Relaxed crystal structures

CaScO3 (Pnma), relaxed in r2SCAN:
{"group": "Pnma", "cell": {"a": 5.929, "b": 7.417, "c": 5.709}, "sites": [["Ca", "4c", 0.0618, 0.25, 0.4901], ["Sc", "4a", 0, 0, 0], ["O", "4c", 0.44, 0.25, 0.6337], ["O", "8d", 0.213, 0.575, 0.7076]]}

CaSiO3 (Imma), relaxed in r2SCAN:
{"group": "Imma", "cell": {"a": 5.05, "b": 7.124, "c": 5.062}, "sites": [["Ca", "4e", 0, 0.25, 0.5005], ["Si", "4a", 0, 0, 0], ["O", "4e", 0, 0.25, 0.0295], ["O", "8g", 0.25, 0.515, 0.25]]}
